Relaxed structures: Co3CuN

One point defect at a time was put into Co3CuN: N vacancy; Cu vacancy. The perfect cell has 35 atoms. Its lattice was held, and the atoms relaxed.

Co3CuN (Pm-3m), spin-polarized, relaxed in PBEsol:
{"group": "Pm-3m", "cell": {"a": 3.68}, "sites": [["Co", "3c", 0, 0.5, 0.5], ["Cu", "1a", 0, 0, 0], ["N", "1b", 0.5, 0.5, 0.5]]}

A neutral N vacancy in Co3CuN (Pm-3m), 35-atom cell, spin-polarized, relaxed in PBEsol:
{"group": "R-3", "cell": {"a": 13.767, "c": 6.373}, "sites": [["Co", "9d", 0, 0.5, 0.5], ["Co", "18f", 0.0207, 0.4027, 0.8322], ["Co", "18f", 0.0221, 0.9106, 0.843], ["Co", "18f", 0.0723, 0.2159, 0.502], ["Cu", "3b", 0, 0, 0.5], ["Cu", "18f", 0.0475, 0.811, 0.1652], ["N", "18f", 0.0453, 0.8127, 0.6755]]}

A neutral N vacancy in Co3CuN (Pm-3m), 35-atom cell, spin-polarized, relaxed in r2SCAN:
{"group": "R-3", "cell": {"a": 13.932, "c": 6.449}, "sites": [["Co", "9d", 0, 0.5, 0.5], ["Co", "18f", 0.0219, 0.4044, 0.829], ["Co", "18f", 0.0221, 0.9099, 0.8427], ["Co", "18f", 0.0718, 0.2136, 0.5001], ["Cu", "3b", 0, 0, 0.5], ["Cu", "18f", 0.0474, 0.81, 0.1666], ["N", "18f", 0.0453, 0.812, 0.675]]}

A neutral Cu vacancy in Co3CuN (Pm-3m), 35-atom cell, spin-polarized, relaxed in PBEsol:
{"group": "R-3", "cell": {"a": 13.767, "c": 6.373}, "sites": [["Co", "9e", 0, 0.5, 0], ["Co", "18f", 0.0237, 0.4045, 0.333], ["Co", "18f", 0.0238, 0.9046, 0.3343], ["Co", "18f", 0.0718, 0.2153, 0.0001], ["Cu", "18f", 0.0474, 0.8099, 0.6676], ["N", "3b", 0, 0, 0.5], ["N", "18f", 0.0474, 0.8103, 0.1663]]}

A neutral Cu vacancy in Co3CuN (Pm-3m), 35-atom cell, spin-polarized, relaxed in r2SCAN (doubtful):
{"group": "R-3", "cell": {"a": 13.932, "c": 6.449}, "sites": [["Co", "9e", 0, 0.5, 0], ["Co", "18f", 0.024, 0.9043, 0.3357], ["Co", "18f", 0.024, 0.4046, 0.3322], ["Co", "18f", 0.0723, 0.2164, 0.9996], ["Cu", "18f", 0.0472, 0.8099, 0.6684], ["N", "3b", 0, 0, 0.5], ["N", "18f", 0.0474, 0.8104, 0.1662]]}
